Relaxed structures: Cu(111) on TaN(10−10) (tungsten carbide structure)

The metal film is strained to fit the substrate, and the learned potential PET-MAD placed it. DFT then relaxed the substrate's upper half and the film's two nearest planes, with the rest of the film rigid.

The substrate's slab alone (40 N and 40 Ta atoms), relaxed in r2SCAN+rVV10:
80
Lattice="-2.9298 -8.6401 0 8.7895 -2.88 0 0 0 27.7426" pbc="T T F"
N -0.025 -8.658 5.5
N 2.905 -8.658 5.5
N 5.835 -8.658 5.5
N -0.025 -5.778 5.5
N 2.905 -5.778 5.5
N 5.835 -5.778 5.5
N -0.025 -2.898 5.5
N 2.905 -2.898 5.5
N 5.835 -2.898 5.5
N 8.764 -2.898 5.5
Ta 4.371 -10.097 5.958
Ta -1.488 -7.217 5.958
Ta 1.441 -7.217 5.958
Ta 4.371 -7.217 5.958
Ta 7.301 -7.217 5.958
Ta 1.441 -4.337 5.958
Ta 4.371 -4.337 5.958
Ta 7.301 -4.337 5.958
Ta 1.441 -1.457 5.958
Ta 4.371 -1.457 5.958
Ta 0 -8.641 8.303
Ta 2.93 -8.641 8.303
Ta 5.86 -8.641 8.303
Ta 0 -5.761 8.303
Ta 2.93 -5.761 8.303
Ta 5.86 -5.761 8.303
Ta 0 -2.881 8.303
Ta 2.93 -2.881 8.303
Ta 5.86 -2.881 8.303
Ta 0 -0.001 8.303
N 4.395 -10.08 9.175
N -1.465 -7.2 9.175
N 1.465 -7.2 9.175
N 4.395 -7.2 9.175
N -1.465 -4.32 9.175
N 1.465 -4.32 9.175
N 4.395 -4.32 9.175
N 7.325 -4.32 9.175
N 1.465 -1.44 9.175
N 4.395 -1.44 9.175
Ta -1.465 -8.64 10.866
Ta 1.465 -8.64 10.866
Ta 4.395 -8.64 10.866
Ta -1.465 -5.76 10.866
Ta 1.465 -5.76 10.866
Ta 4.395 -5.76 10.866
Ta 7.325 -5.76 10.866
Ta 1.465 -2.88 10.866
Ta 4.395 -2.88 10.866
Ta 7.325 -2.88 10.866
N 2.93 -10.08 11.704
N 5.86 -10.08 11.704
N 0 -7.2 11.704
N 2.93 -7.2 11.704
N 5.86 -7.2 11.704
N 0 -4.32 11.704
N 2.93 -4.32 11.704
N 5.86 -4.32 11.704
N 0 -1.44 11.704
N 2.93 -1.44 11.704
Ta 0 -8.641 13.458
Ta 2.93 -8.641 13.458
Ta 5.86 -8.641 13.458
Ta 0 -5.761 13.458
Ta 2.93 -5.761 13.458
Ta 5.86 -5.761 13.458
Ta 0 -2.881 13.458
Ta 2.93 -2.881 13.458
Ta 5.86 -2.881 13.458
Ta 0 -0.001 13.458
N 4.395 -10.081 14.061
N -1.465 -7.201 14.061
N 1.465 -7.201 14.061
N 4.395 -7.201 14.061
N -1.465 -4.321 14.061
N 1.465 -4.321 14.061
N 4.395 -4.321 14.061
N 7.325 -4.321 14.061
N 1.465 -1.44 14.061
N 4.395 -1.44 14.061

The strained film alone (60 Cu atoms), relaxed in r2SCAN+rVV10:
60
Lattice="-2.9298 -8.6401 0 8.7895 -2.88 0 0 0 27.7426" pbc="T T F"
Cu 4.661 -10.685 16.334
Cu 6.029 -8.573 16.334
Cu 3.489 -8.381 16.334
Cu 0.95 -8.189 16.334
Cu -1.589 -7.997 16.334
Cu 7.396 -6.461 16.334
Cu 4.857 -6.269 16.334
Cu 2.317 -6.077 16.334
Cu -0.222 -5.885 16.334
Cu 6.224 -4.157 16.334
Cu 3.685 -3.965 16.334
Cu 1.146 -3.773 16.334
Cu 5.052 -1.853 16.334
Cu 2.513 -1.661 16.334
Cu -0.026 -1.469 16.334
Cu 5.986 -10.044 18.354
Cu 3.447 -9.852 18.354
Cu 0.907 -9.66 18.354
Cu 4.814 -7.74 18.354
Cu 2.275 -7.548 18.354
Cu -0.264 -7.356 18.354
Cu 6.181 -5.628 18.354
Cu 3.642 -5.436 18.354
Cu 1.103 -5.244 18.354
Cu -1.436 -5.052 18.354
Cu 7.548 -3.516 18.354
Cu 5.009 -3.324 18.354
Cu 2.47 -3.132 18.354
Cu -0.069 -2.94 18.354
Cu 1.298 -0.828 18.354
Cu 4.769 -9.209 20.388
Cu 2.23 -9.017 20.388
Cu -0.309 -8.825 20.388
Cu -2.848 -8.633 20.388
Cu 6.137 -7.097 20.388
Cu 3.597 -6.905 20.388
Cu 1.058 -6.713 20.388
Cu -1.481 -6.521 20.388
Cu 7.504 -4.985 20.388
Cu 4.965 -4.793 20.388
Cu 2.426 -4.601 20.388
Cu -0.114 -4.409 20.388
Cu 6.332 -2.681 20.388
Cu 3.793 -2.489 20.388
Cu 1.254 -2.297 20.388
Cu 4.704 -10.681 22.444
Cu 6.072 -8.569 22.444
Cu 3.532 -8.377 22.444
Cu 0.993 -8.185 22.444
Cu -1.546 -7.993 22.444
Cu 7.439 -6.457 22.444
Cu 4.9 -6.265 22.444
Cu 2.36 -6.073 22.444
Cu -0.179 -5.881 22.444
Cu 6.267 -4.153 22.444
Cu 3.728 -3.961 22.444
Cu 1.188 -3.769 22.444
Cu 5.095 -1.849 22.444
Cu 2.556 -1.657 22.444
Cu 0.017 -1.465 22.444
